Relaxed point defects in Cu7Ge (Fm-3m)

Each is one defect in a periodic cell, named by the atoms that it adds and removes. Nearby atoms may have rearranged, and its site needn't be the most stable one. Unless it was free, the lattice is the bulk crystal's, which may come from another functional.

One interstitial F atom (Cu56FGe8), relaxed in PBEsol with the lattice free:
65
Lattice="7.2576 -0.0168 -7.2576 -7.2576 -7.2576 -0.0168 -0.0168 7.2576 -7.2576" pbc="T T T"
Cu 1.798 1.846 -14.463
Cu 7.186 7.225 -14.463
Cu 1.798 3.546 -12.763
Cu -0.027 1.779 -12.696
Cu 5.463 7.218 -12.74
Cu 1.804 -1.836 -10.892
Ge -0.016 -0.028 -10.89
Cu -1.795 1.839 -10.878
Cu 1.806 1.792 -10.895
Cu -0.072 3.562 -10.885
Ge 3.639 3.599 -10.916
Cu 5.448 5.415 -10.893
F 2.683 6.318 -9.961
Cu 1.798 -3.659 -9.076
Cu -0.019 -1.842 -9.076
Cu 3.615 -1.836 -9.082
Cu -1.81 -0.008 -9.075
Cu 1.804 -0.025 -9.082
Cu -0.001 1.795 -9.072
Cu 3.617 1.792 -9.083
Cu 7.186 1.846 -9.076
Cu 5.486 3.546 -9.075
Cu 1.816 3.604 -9.093
Cu -3.391 -2.037 -8.881
Ge -0.027 -3.667 -7.25
Cu -5.442 -1.808 -7.264
Cu 1.798 -1.842 -7.259
Ge -3.618 0.016 -7.259
Cu -0.005 -0.002 -7.272
Ge 3.612 -0.028 -7.262
Cu -1.809 1.825 -7.277
Cu 1.795 1.795 -7.277
Cu 5.419 1.779 -7.25
Cu -3.636 3.629 -7.272
Ge 0.022 3.657 -7.3
Cu -1.772 -1.825 -7.206
Cu 3.608 3.562 -7.206
Cu -5.463 -3.624 -5.455
Cu -7.258 -1.829 -5.455
Cu -3.64 -1.818 -5.452
Cu -0.072 -1.825 -5.506
Cu 3.632 -1.843 -5.468
Cu -5.452 -0.006 -5.452
Cu 1.798 -0.008 -5.468
Cu 0 1.825 -5.469
Cu 3.6 1.839 -5.482
Cu -1.809 3.634 -5.469
Cu -1.839 -3.65 -5.439
Cu -1.828 0.012 -5.449
Cu -3.622 1.806 -5.449
Cu 1.603 -2.037 -3.886
Cu -3.444 -7.084 -3.833
Ge -0.019 0.016 -3.659
Cu -1.828 1.806 -3.655
Ge -3.645 -3.639 -3.632
Cu -1.825 -1.818 -3.637
Cu -3.644 -0.01 -3.634
Cu 1.798 1.824 -3.635
Cu -0.005 3.629 -3.641
Cu -3.625 -5.433 -1.817
Cu -1.823 -3.624 -1.814
Cu -0.013 -1.808 -1.835
Cu -1.825 -0.006 -1.826
Cu -5.654 -7.015 -1.623
Cu -1.823 -1.829 -0.019
